Relaxed structures from a DFT study of these cases:
- MoOCl4 adsorbed on a full inhibitor layer of butanal (bound by butanal → C4H7O* + ½ H2; 5.9 per nm²) on bare Mo(110)
- the reaction MoOCl4 → MoCl4* + O* at a full inhibitor layer of butanal (bound by butanal → C4H7O* + ½ H2; 5.9 per nm²) on bare Mo(110)
- the reaction MoOCl4 → MoOCl3* + Cl* at a full inhibitor layer of butanal (bound by butanal → C4H7O* + ½ H2; 5.9 per nm²) on bare Mo(110)
- the reaction [C4H7O]* + MoOCl4 → Cl* + [C4H7O]MoOCl3* at a full inhibitor layer of butanal (bound by butanal → C4H7O* + ½ H2; 5.9 per nm²) on bare Mo(110)
- MoOCl4 adsorbed on a full inhibitor layer of butanal (bound by butanal → C4H7O* + ½ H2; 5.9 per nm²), less one molecule per cell, on bare Mo(110)
- the reaction MoOCl4 → MoOCl3* + Cl* at a full inhibitor layer of butanal (bound by butanal → C4H7O* + ½ H2; 5.9 per nm²), less one molecule per cell, on bare Mo(110)
- the reaction MoOCl4 → MoOCl4* (between the inhibitors) at a full inhibitor layer of butanal (bound by butanal → C4H7O* + ½ H2; 5.9 per nm²), less one molecule per cell, on bare Mo(110)

They can include metastable forms and reference structures, such as a clean host or a free molecule. Learned potentials proposed many of the starting structures, and made any amorphous part.

A slab (C36Cl4H63Mo89O10, net moment 1 μB), relaxed in r2SCAN+rVV10 with the first 44 atoms held:
202
Lattice="12.9631 0 0 -6.1003 11.8623 0 0 0 30" pbc="T T F"
Mo 6.482 0 6
Mo 9.15 0.539 6
Mo 11.819 1.078 6
Mo 1.525 1.618 6
Mo 4.194 2.157 6
Mo 6.863 2.696 6
Mo 9.532 3.235 6
Mo -0.762 3.774 6
Mo 1.906 4.314 6
Mo 4.575 4.853 6
Mo 7.244 5.392 6
Mo -3.05 5.931 6
Mo -0.381 6.47 6
Mo 2.288 7.01 6
Mo 4.957 7.549 6
Mo 7.625 8.088 6
Mo -2.669 8.627 6
Mo 0 9.166 6
Mo 2.669 9.706 6
Mo 5.338 10.245 6
Mo -4.957 10.784 6
Mo -2.288 11.323 6
Mo 0 0 8.223
Mo 2.669 0.539 8.223
Mo 5.338 1.078 8.223
Mo 8.007 1.618 8.223
Mo 10.676 2.157 8.223
Mo 0.381 2.696 8.223
Mo 3.05 3.235 8.223
Mo 5.719 3.774 8.223
Mo 8.388 4.314 8.223
Mo -1.906 4.853 8.223
Mo 0.763 5.392 8.223
Mo 3.431 5.931 8.223
Mo 6.1 6.47 8.223
Mo 8.769 7.01 8.223
Mo -1.525 7.549 8.223
Mo 1.144 8.088 8.223
Mo 3.813 8.627 8.223
Mo 6.482 9.166 8.223
Mo -3.813 9.706 8.223
Mo -1.144 10.245 8.223
Mo 1.525 10.784 8.223
Mo 4.194 11.323 8.223
Mo 11.819 1.071 10.444
Mo 1.522 1.602 10.407
Mo 4.171 2.163 10.41
Mo 9.531 3.226 10.393
Mo 7.618 8.081 10.444
Mo 0.007 9.184 10.4
Mo 5.338 10.244 10.413
Mo -4.951 10.772 10.385
Mo 9.133 0.523 10.488
Mo 6.829 2.684 10.532
Mo -0.76 3.775 10.471
Mo 1.889 4.343 10.451
Mo 4.583 4.858 10.508
Mo 7.238 5.392 10.494
Mo 9.901 5.914 10.473
Mo -0.387 6.455 10.501
Mo 2.297 7.018 10.455
Mo 4.944 7.527 10.493
Mo -2.665 8.605 10.48
Mo 2.692 9.708 10.465
Mo -2.282 11.325 10.457
Mo 0.385 11.846 10.48
Mo -0.018 0.068 12.528
Mo 2.64 0.446 12.538
Mo 10.634 2.154 12.542
Mo 2.967 3.173 12.501
Mo 5.593 3.805 12.638
Mo -1.455 7.6 12.595
Mo 1.109 8.037 12.586
Mo 3.856 8.637 12.627
Mo 6.512 9.08 12.58
Mo -3.812 9.704 12.608
Mo -1.12 10.2 12.612
Mo 7.964 1.657 12.658
Mo 0.392 2.686 12.671
Mo 8.452 4.238 12.652
Mo -1.985 4.74 12.703
Mo 0.816 5.405 12.691
Mo 6.243 6.479 12.727
Mo 8.783 6.966 12.716
Mo 1.574 10.723 12.67
Mo 4.298 11.341 12.722
Mo 5.218 1.008 12.774
Mo 3.426 5.893 12.79
O -2.494 6.433 14.099
O 7.471 0.306 14.195
O -0.273 4.296 14.198
O 10.616 0.892 14.296
O 6.183 5.038 14.291
O 3.494 7.45 14.252
O -3.937 8.559 14.283
O 3.218 10.4 14.273
C 11.831 0.271 14.505
C 0.034 1.161 14.514
Cl 4.279 2.577 14.462
C 7.792 9.143 14.509
H -0.326 10.315 14.508
C 7.504 4.752 14.641
C 1.139 6.972 14.627
C 2.224 7.894 14.592
C 6.223 0.506 14.718
C 7.829 3.34 14.718
C 6.673 8.222 14.705
C -0.845 11.321 14.652
H -0.377 2.149 14.768
H 6.903 2.777 14.829
H 1.479 5.933 14.767
O 3.338 5.032 14.947
H 7.077 7.22 14.915
H 1.789 0.008 14.985
H -5.118 9.998 15.181
H 9.902 3.167 15.282
H -0.442 8.27 15.306
H 2.247 8.698 15.31
H 5.709 11.356 15.263
C 1.198 0.821 15.432
H 7.897 5.442 15.383
C -2.858 6.223 15.417
H 6.204 1.211 15.544
H 1.865 1.688 15.457
H 8.97 1.733 15.484
C 0.131 4.135 15.512
H -0.718 6.566 15.523
H -2.69 10.574 15.453
C 8.925 2.812 15.628
H 1.211 4.026 15.592
H 9.851 5.187 15.59
C 0.041 7.329 15.597
H 5.376 9.638 15.64
C 3.214 10.738 15.597
C -1.887 11.254 15.755
H 3.768 0.379 15.886
H 4.902 8.008 15.926
C 5.775 8.651 15.854
H 4.158 11.094 15.979
C 3.813 5.375 16.057
H 4.603 6.128 16.08
H 1.204 10.363 16.062
H -2.612 8.146 16.205
H -1.742 4.165 16.445
C -2.879 7.114 16.405
C 2.176 10.67 16.431
C -0.672 4.077 16.575
C 0.818 0.447 16.861
H 7.006 11.453 16.9
C 0.5 7.398 17.047
H -0.869 9.813 17.04
C 8.761 3.071 17.118
H 2.508 4.15 17.118
H 7.418 9.315 17.122
C -1.316 10.808 17.1
H 1.126 8.269 17.243
C 6.538 8.672 17.177
H 0.321 1.286 17.348
O 5.496 2.264 17.258
C 3.369 4.787 17.287
H 1.075 6.506 17.296
H 8.822 4.127 17.379
H 6.879 7.671 17.442
H 1.705 0.209 17.45
H 7.801 2.705 17.477
H -0.559 11.509 17.451
H 3.17 7.599 17.617
H 9.545 2.542 17.661
H -0.36 7.443 17.72
H 10.209 0.336 17.841
C -3.212 6.735 17.824
H 8.748 6.301 17.874
H -2.107 10.775 17.852
C 2.244 11.08 17.87
H 7.703 0.099 18.01
H 0.845 3.561 17.991
C -0.168 3.967 17.982
Cl 6.371 5.211 17.953
H 5.914 9.04 17.994
H -2.534 5.94 18.16
Mo 4.855 3.43 18.266
H 4.287 10.511 18.331
H -0.096 4.978 18.403
H 4.718 7.197 18.363
C 3.637 11.386 18.4
H 11.737 2.138 18.529
C 3.641 7.105 18.469
H -3.805 8.711 18.492
H 1.781 10.298 18.485
C 3.232 5.641 18.567
C -3.129 7.909 18.792
H -2.121 8.325 18.833
C -1.049 3.143 18.917
H 2.192 5.548 18.888
Cl 2.92 2.316 19.032
H 10.943 3.616 19.068
H 3.79 5.213 19.425
H 3.344 7.634 19.376
H 3.589 11.692 19.445
H -3.406 7.598 19.799
H -0.567 3.043 19.89
Cl 5.711 3.232 20.42

A slab (C36H63Mo88O9), relaxed in r2SCAN+rVV10 with the first 44 atoms held:
196
Lattice="12.9631 0 0 -6.1003 11.8623 0 0 0 27.5" pbc="T T F"
Mo 6.482 0 6
Mo 9.15 0.539 6
Mo 11.819 1.078 6
Mo 1.525 1.618 6
Mo 4.194 2.157 6
Mo 6.863 2.696 6
Mo 9.532 3.235 6
Mo -0.762 3.774 6
Mo 1.906 4.314 6
Mo 4.575 4.853 6
Mo 7.244 5.392 6
Mo -3.05 5.931 6
Mo -0.381 6.47 6
Mo 2.288 7.01 6
Mo 4.957 7.549 6
Mo 7.625 8.088 6
Mo -2.669 8.627 6
Mo 0 9.166 6
Mo 2.669 9.706 6
Mo 5.338 10.245 6
Mo -4.957 10.784 6
Mo -2.288 11.323 6
Mo 0 0 8.223
Mo 2.669 0.539 8.223
Mo 5.338 1.078 8.223
Mo 8.007 1.618 8.223
Mo 10.676 2.157 8.223
Mo 0.381 2.696 8.223
Mo 3.05 3.235 8.223
Mo 5.719 3.774 8.223
Mo 8.388 4.314 8.223
Mo -1.906 4.853 8.223
Mo 0.763 5.392 8.223
Mo 3.431 5.931 8.223
Mo 6.1 6.47 8.223
Mo 8.769 7.01 8.223
Mo -1.525 7.549 8.223
Mo 1.144 8.088 8.223
Mo 3.813 8.627 8.223
Mo 6.482 9.166 8.223
Mo -3.813 9.706 8.223
Mo -1.144 10.245 8.223
Mo 1.525 10.784 8.223
Mo 4.194 11.323 8.223
Mo 1.51 1.586 10.414
Mo 4.179 2.186 10.403
Mo 9.549 3.224 10.391
Mo 2.286 7.019 10.437
Mo 7.634 8.093 10.44
Mo 0 9.203 10.438
Mo 5.317 10.238 10.437
Mo -4.957 10.761 10.407
Mo -2.31 11.34 10.422
Mo 6.456 0.004 10.47
Mo 9.122 0.517 10.514
Mo 11.812 1.051 10.464
Mo 6.888 2.706 10.49
Mo -0.756 3.758 10.474
Mo 1.89 4.297 10.455
Mo 4.603 4.861 10.483
Mo 7.255 5.401 10.491
Mo 9.913 5.909 10.478
Mo -0.379 6.456 10.5
Mo 4.962 7.551 10.486
Mo -2.646 8.62 10.497
Mo 2.674 9.726 10.464
Mo 2.669 0.527 12.529
Mo 10.647 2.162 12.542
Mo 2.965 3.138 12.535
Mo 12.91 0.048 12.572
Mo 5.284 1.093 12.556
Mo 7.899 1.741 12.649
Mo 3.416 5.871 12.596
Mo -1.433 7.566 12.584
Mo 1.172 8.014 12.616
Mo 3.834 8.584 12.628
Mo 6.524 9.125 12.602
Mo -3.747 9.725 12.627
Mo 0.406 2.663 12.716
Mo 5.558 3.817 12.661
Mo 8.472 4.236 12.652
Mo -1.945 4.734 12.692
Mo 0.825 5.393 12.694
Mo 6.313 6.539 12.725
Mo 8.766 7.032 12.707
Mo -1.146 10.224 12.741
Mo 1.591 10.724 12.724
Mo 4.224 11.359 12.809
O 6.849 0.431 14.023
O 3.877 4.188 14.105
O -2.506 6.41 14.073
O 6.259 5.076 14.243
O 3.787 7.203 14.208
O 10.577 0.988 14.335
O -0.152 4.267 14.262
O -3.938 8.569 14.307
O 2.945 10.648 14.425
C 2.557 7.801 14.498
C -0.545 11.85 14.455
C 11.736 0.269 14.575
C 0.02 1.06 14.558
C 7.558 4.741 14.605
C 1.403 6.92 14.61
C 7.792 9.146 14.555
H 6.906 2.748 14.748
C 7.846 3.32 14.709
H 1.786 5.881 14.699
C 6.669 8.231 14.709
H -0.314 2.089 14.754
H 7.066 7.209 14.846
C -0.601 10.461 14.89
H -4.245 11.854 15.04
H 5.053 0.745 15.079
H 2.65 8.601 15.227
H -5.117 9.988 15.241
H 0.381 10.103 15.209
H 7.999 5.409 15.348
C 3.996 3.872 15.431
C -2.452 6.175 15.425
H 5.499 11.393 15.365
C 1.17 0.72 15.506
H 1.761 1.637 15.613
H 3.941 2.799 15.618
C 0.257 4.107 15.559
H 8.284 0.233 15.694
H 9.363 2.083 15.676
H 1.304 4.349 15.736
H -1.814 5.332 15.66
H 0.091 8.259 15.652
H -2.586 10.691 15.679
C 2.75 11.17 15.665
H -0.369 6.595 15.751
C 0.491 7.253 15.773
H 4.795 8.072 15.756
H 5.552 9.64 15.848
C 8.76 2.969 15.871
C 5.754 8.569 15.868
H -1.926 9.097 15.9
C -1.664 10.156 15.933
H 9.458 3.798 16.02
H 4.281 5.811 16.144
H -3.694 7.673 16.245
H -1.545 3.348 16.288
C 4.216 4.757 16.403
C -3.039 6.833 16.424
C -0.528 3.645 16.534
H 3.737 9.674 16.754
C 3.181 10.603 16.795
C 0.764 0.216 16.889
H 7.154 11.095 16.851
H 7.235 1.93 17.013
C 7.92 2.777 17.131
C 1.181 7.117 17.127
H 1.605 6.117 17.242
H 1.997 7.834 17.241
C 6.361 8.177 17.212
H 0.049 0.899 17.349
H 7.305 3.659 17.321
H 6.531 7.097 17.251
C -1.203 10.531 17.342
H 7.323 8.669 17.38
H -0.952 11.593 17.412
H 1.636 0.138 17.545
H -0.308 9.965 17.61
C 4.485 4.353 17.817
H -1.959 5.674 17.841
C -2.698 6.482 17.841
H 4.422 3.263 17.907
H 0.476 7.282 17.947
H 8.54 2.591 18.011
C -0.102 3.519 17.972
H 5.699 8.443 18.042
H 8.366 0.165 18.089
H 0.815 2.923 18.05
H 5.524 4.615 18.055
H -1.976 10.315 18.086
C 2.975 11.198 18.152
H 8.536 5.246 18.282
H -2.199 7.347 18.298
H 0.153 4.508 18.372
H 11.458 1.929 18.454
H 3.921 11.631 18.508
H 2.548 4.718 18.738
C 9.069 6.097 18.709
C -1.201 2.906 18.835
H 10.874 3.542 18.836
H 3.63 6.11 18.764
H 8.363 6.923 18.797
C 3.589 5.022 18.857
H 1.531 9.758 18.903
C 2.5 10.174 19.181
H 3.205 9.342 19.254
H 9.392 5.824 19.717
H -0.874 2.781 19.868
H 3.905 4.757 19.868
H 2.407 10.621 20.172

A slab (C36Cl4H63Mo89O10), relaxed in r2SCAN+rVV10 with the first 44 atoms held:
202
Lattice="12.9631 0 0 -6.1003 11.8623 0 0 0 30" pbc="T T F"
Mo 6.482 0 6
Mo 9.15 0.539 6
Mo 11.819 1.078 6
Mo 1.525 1.618 6
Mo 4.194 2.157 6
Mo 6.863 2.696 6
Mo 9.532 3.235 6
Mo -0.762 3.774 6
Mo 1.906 4.314 6
Mo 4.575 4.853 6
Mo 7.244 5.392 6
Mo -3.05 5.931 6
Mo -0.381 6.47 6
Mo 2.288 7.01 6
Mo 4.957 7.549 6
Mo 7.625 8.088 6
Mo -2.669 8.627 6
Mo 0 9.166 6
Mo 2.669 9.706 6
Mo 5.338 10.245 6
Mo -4.957 10.784 6
Mo -2.288 11.323 6
Mo 0 0 8.223
Mo 2.669 0.539 8.223
Mo 5.338 1.078 8.223
Mo 8.007 1.618 8.223
Mo 10.676 2.157 8.223
Mo 0.381 2.696 8.223
Mo 3.05 3.235 8.223
Mo 5.719 3.774 8.223
Mo 8.388 4.314 8.223
Mo -1.906 4.853 8.223
Mo 0.763 5.392 8.223
Mo 3.431 5.931 8.223
Mo 6.1 6.47 8.223
Mo 8.769 7.01 8.223
Mo -1.525 7.549 8.223
Mo 1.144 8.088 8.223
Mo 3.813 8.627 8.223
Mo 6.482 9.166 8.223
Mo -3.813 9.706 8.223
Mo -1.144 10.245 8.223
Mo 1.525 10.784 8.223
Mo 4.194 11.323 8.223
Mo 1.517 1.598 10.426
Mo 4.184 2.184 10.446
Mo 9.544 3.228 10.397
Mo 1.889 4.318 10.445
Mo 2.282 7.023 10.432
Mo 7.635 8.091 10.444
Mo 0.001 9.204 10.434
Mo 5.321 10.237 10.433
Mo -4.962 10.76 10.387
Mo -2.305 11.338 10.44
Mo 6.467 0.004 10.47
Mo 9.121 0.522 10.507
Mo 11.812 1.058 10.451
Mo 6.874 2.699 10.493
Mo -0.75 3.762 10.461
Mo 4.595 4.859 10.481
Mo 7.256 5.41 10.48
Mo 9.919 5.912 10.477
Mo -0.379 6.46 10.491
Mo 4.96 7.555 10.484
Mo -2.65 8.621 10.496
Mo 2.679 9.723 10.461
Mo 10.651 2.176 12.519
Mo 12.928 0.056 12.56
Mo 2.634 0.469 12.551
Mo 5.269 1.127 12.622
Mo 2.983 3.173 12.62
Mo 8.455 4.238 12.632
Mo 3.456 5.859 12.588
Mo -1.42 7.566 12.59
Mo 1.172 7.993 12.595
Mo 3.841 8.59 12.63
Mo 6.54 9.128 12.593
Mo -3.751 9.71 12.627
Mo 7.872 1.727 12.65
Mo 0.373 2.685 12.691
Mo 5.663 3.896 12.661
Mo -1.923 4.771 12.688
Mo 0.812 5.379 12.692
Mo 6.319 6.555 12.739
Mo 8.809 7.004 12.726
Mo -1.113 10.221 12.717
Mo 1.586 10.727 12.705
Mo 4.236 11.359 12.767
O 3.612 1.66 13.813
O 6.949 0.417 14.08
O 3.978 4.296 14.075
O -2.469 6.409 14.098
O 3.779 7.228 14.199
O 10.544 0.985 14.28
O -0.148 4.243 14.279
O 6.348 5.097 14.283
O -3.934 8.561 14.316
O 3.028 10.579 14.371
C 11.698 0.266 14.539
C 2.533 7.777 14.487
C 7.797 9.147 14.55
C -0.392 11.755 14.505
C -0.016 1.048 14.554
C 7.646 4.76 14.632
H 1.826 5.839 14.624
C 1.407 6.869 14.574
H -0.345 2.084 14.731
C 7.921 3.341 14.745
C 6.669 8.238 14.704
H 6.987 2.772 14.857
H 7.068 7.22 14.856
C -0.408 10.369 14.866
H 5.113 0.597 15.096
H 0.579 9.961 15.092
H 2.59 8.574 15.221
H -5.113 9.992 15.232
H -4.32 11.818 15.166
H 8.114 5.442 15.345
H 5.445 11.388 15.321
C 3.854 4.131 15.443
C -2.437 6.152 15.455
H 8.419 0.195 15.637
C 1.068 0.688 15.572
H 9.386 2.008 15.619
C 0.334 4.092 15.559
H 0.033 8.108 15.65
C 2.803 11.087 15.62
H 1.67 1.587 15.729
H 3.406 3.178 15.703
H 9.77 3.699 15.731
H 1.376 4.381 15.673
H -1.878 5.251 15.678
H -0.315 6.42 15.738
H -1.837 8.988 15.728
C 8.947 2.985 15.802
C 0.499 7.133 15.755
H 4.824 8.025 15.791
H 5.479 9.636 15.806
H -2.3 10.666 15.832
C 5.754 8.582 15.865
C -1.442 9.988 15.913
H 4.731 5.933 16.015
H -3.517 7.769 16.279
C 4.244 5.026 16.35
H -1.359 3.251 16.484
C -2.948 6.867 16.457
C -0.335 3.599 16.602
H 3.567 9.503 16.783
C 3.068 10.466 16.771
H 6.903 11.084 16.831
C 0.53 0.193 16.911
C 1.22 7.021 17.095
C 8.339 3.024 17.199
H 1.752 6.072 17.161
H 1.954 7.819 17.234
C 6.418 8.281 17.205
H -0.21 0.888 17.311
H 7.515 2.309 17.285
H 6.699 7.226 17.26
C -0.84 10.064 17.315
H 7.935 4.011 17.426
H 7.327 8.869 17.351
H -0.043 9.331 17.442
Cl 3.908 1.323 17.496
H -0.407 11.049 17.499
H 1.336 0.09 17.639
C 4.04 4.838 17.821
H 8.187 0.086 17.94
H 1.066 2.675 17.938
H -2.134 5.524 17.89
C -2.622 6.503 17.873
H 0.513 7.068 17.927
H 9.08 2.773 17.964
C 0.304 3.463 17.962
H 3.332 4.025 18.002
H 5.746 8.491 18.042
H -1.6 9.876 18.078
C 2.734 11.08 18.091
H 0.845 4.38 18.21
H 3.587 5.748 18.229
H -1.874 7.221 18.237
H 10.645 0.375 18.302
H 5.767 3.61 18.275
H 6.072 5.345 18.403
H 8.38 5.829 18.529
C 5.334 4.561 18.585
H 2.153 10.368 18.69
C 9.157 6.531 18.834
H 11.721 2.229 18.861
H 8.715 7.527 18.881
C 3.981 11.496 18.871
H 4.644 10.647 19.05
C -0.696 3.152 19.069
H -1.432 3.95 19.182
Mo 3.887 0.849 19.717
H 5.144 4.519 19.659
H 9.817 0.067 19.837
H 9.475 6.262 19.843
H -0.185 3.026 20.023
Cl -3.432 10.842 20.076
Cl 6.043 0.62 20.336
Cl 2.863 2.596 20.71

A slab (C36Cl4H63Mo89O10, net moment 2.5 μB), relaxed in r2SCAN+rVV10 with the first 44 atoms held:
202
Lattice="12.9631 0 0 -6.1003 11.8623 0 0 0 30" pbc="T T F"
Mo 6.482 0 6
Mo 9.15 0.539 6
Mo 11.819 1.078 6
Mo 1.525 1.618 6
Mo 4.194 2.157 6
Mo 6.863 2.696 6
Mo 9.532 3.235 6
Mo -0.762 3.774 6
Mo 1.906 4.314 6
Mo 4.575 4.853 6
Mo 7.244 5.392 6
Mo -3.05 5.931 6
Mo -0.381 6.47 6
Mo 2.288 7.01 6
Mo 4.957 7.549 6
Mo 7.625 8.088 6
Mo -2.669 8.627 6
Mo 0 9.166 6
Mo 2.669 9.706 6
Mo 5.338 10.245 6
Mo -4.957 10.784 6
Mo -2.288 11.323 6
Mo 0 0 8.223
Mo 2.669 0.539 8.223
Mo 5.338 1.078 8.223
Mo 8.007 1.618 8.223
Mo 10.676 2.157 8.223
Mo 0.381 2.696 8.223
Mo 3.05 3.235 8.223
Mo 5.719 3.774 8.223
Mo 8.388 4.314 8.223
Mo -1.906 4.853 8.223
Mo 0.763 5.392 8.223
Mo 3.431 5.931 8.223
Mo 6.1 6.47 8.223
Mo 8.769 7.01 8.223
Mo -1.525 7.549 8.223
Mo 1.144 8.088 8.223
Mo 3.813 8.627 8.223
Mo 6.482 9.166 8.223
Mo -3.813 9.706 8.223
Mo -1.144 10.245 8.223
Mo 1.525 10.784 8.223
Mo 4.194 11.323 8.223
Mo 1.518 1.599 10.425
Mo 4.184 2.184 10.446
Mo 9.543 3.228 10.397
Mo 1.889 4.318 10.445
Mo 2.282 7.023 10.431
Mo 7.634 8.091 10.444
Mo 0 9.204 10.433
Mo 5.321 10.237 10.433
Mo -4.962 10.76 10.386
Mo -2.304 11.338 10.44
Mo 6.467 0.004 10.47
Mo 9.121 0.522 10.507
Mo 11.812 1.059 10.45
Mo 6.874 2.699 10.493
Mo -0.751 3.762 10.462
Mo 4.595 4.86 10.481
Mo 7.256 5.41 10.481
Mo 9.918 5.912 10.477
Mo -0.379 6.46 10.491
Mo 4.96 7.555 10.485
Mo -2.65 8.621 10.496
Mo 2.679 9.723 10.461
Mo 10.65 2.175 12.521
Mo 12.93 0.056 12.558
Mo 2.635 0.469 12.552
Mo 5.269 1.128 12.62
Mo 2.982 3.174 12.619
Mo 8.454 4.237 12.633
Mo 3.456 5.862 12.589
Mo -1.42 7.566 12.59
Mo 1.17 7.993 12.593
Mo 3.838 8.591 12.633
Mo 6.54 9.128 12.592
Mo -3.75 9.71 12.627
Mo 7.872 1.725 12.652
Mo 0.373 2.684 12.69
Mo 5.663 3.897 12.662
Mo -1.923 4.771 12.69
Mo 0.811 5.379 12.692
Mo 6.319 6.555 12.74
Mo 8.81 7.002 12.726
Mo -1.112 10.222 12.718
Mo 1.586 10.727 12.703
Mo 4.238 11.361 12.765
O 3.613 1.661 13.812
O 6.955 0.411 14.082
O 3.976 4.3 14.072
O -2.471 6.409 14.097
O 3.771 7.23 14.202
O 10.549 0.982 14.282
O -0.154 4.242 14.274
O 6.347 5.098 14.283
O -3.933 8.56 14.314
O 3.037 10.569 14.363
C 11.704 0.265 14.54
C 2.524 7.776 14.489
C 7.798 9.146 14.549
C -0.388 11.754 14.506
C -0.01 1.047 14.552
C 7.643 4.757 14.634
H 1.818 5.838 14.62
C 1.398 6.868 14.572
H -0.34 2.083 14.727
C 7.913 3.338 14.745
C 6.671 8.236 14.703
H 6.977 2.772 14.855
H 7.072 7.219 14.854
C -0.41 10.371 14.872
H 5.118 0.601 15.091
H 0.574 9.957 15.101
H 2.577 8.572 15.224
H -5.111 9.991 15.231
H -4.311 11.821 15.163
H 8.112 5.437 15.348
H 5.454 11.386 15.322
C 3.844 4.139 15.441
C -2.446 6.149 15.455
H 8.431 0.182 15.634
C 1.076 0.691 15.569
H 9.371 1.997 15.621
C 0.322 4.092 15.558
H 0.015 8.102 15.643
C 2.811 11.073 15.615
H 1.676 1.592 15.722
H 3.386 3.189 15.699
H 9.762 3.686 15.734
H 1.361 4.387 15.677
H -1.896 5.242 15.677
H -0.326 6.412 15.73
C 0.485 7.128 15.749
H -1.856 8.998 15.72
C 8.935 2.976 15.804
H 4.825 8.024 15.787
H 5.482 9.634 15.807
H -2.305 10.68 15.827
C 5.755 8.579 15.863
C -1.455 9.993 15.912
H 4.733 5.934 16.018
C 4.235 5.031 16.35
H -3.514 7.772 16.282
H -1.373 3.24 16.467
C -2.953 6.864 16.458
C -0.352 3.594 16.595
H 3.568 9.483 16.777
C 3.074 10.448 16.764
H 6.933 11.08 16.837
C 0.544 0.198 16.91
C 1.202 7.019 17.093
C 8.324 3.017 17.2
H 1.738 6.072 17.159
H 1.931 7.821 17.235
C 6.418 8.275 17.203
H -0.209 0.884 17.302
H 7.497 2.305 17.286
H 6.696 7.219 17.257
C -0.864 10.057 17.321
H 7.923 4.006 17.426
H 7.328 8.861 17.351
Cl 3.974 1.342 17.458
H -0.09 9.3 17.458
H -0.403 11.029 17.505
H 1.349 0.117 17.641
C 4.021 4.843 17.819
H 8.204 0.078 17.931
H 1.042 2.675 17.943
H -2.158 5.506 17.887
C -2.636 6.491 17.873
H 0.492 7.061 17.921
H 9.062 2.763 17.966
C 0.275 3.458 17.96
H 3.312 4.031 17.995
H 5.746 8.485 18.04
H -1.638 9.892 18.076
C 2.739 11.063 18.084
H 0.808 4.378 18.216
H 3.565 5.754 18.224
H -1.88 7.198 18.242
H 10.667 0.33 18.307
H 5.755 3.625 18.273
H 6.041 5.362 18.433
H 8.357 5.837 18.521
C 5.309 4.566 18.592
H 2.144 10.358 18.677
H 11.685 2.216 18.833
C 9.142 6.527 18.832
H 8.712 7.528 18.885
C 3.985 11.462 18.873
C -0.734 3.137 19.055
H 4.633 10.602 19.062
H -1.471 3.934 19.17
Mo 3.946 0.857 19.695
H 5.107 4.503 19.662
H 9.819 0.041 19.835
H 9.455 6.246 19.839
H -0.231 3.001 20.012
Cl 6.208 0.913 20.074
Cl -3.514 10.92 20.113
Cl 2.728 2.512 20.667
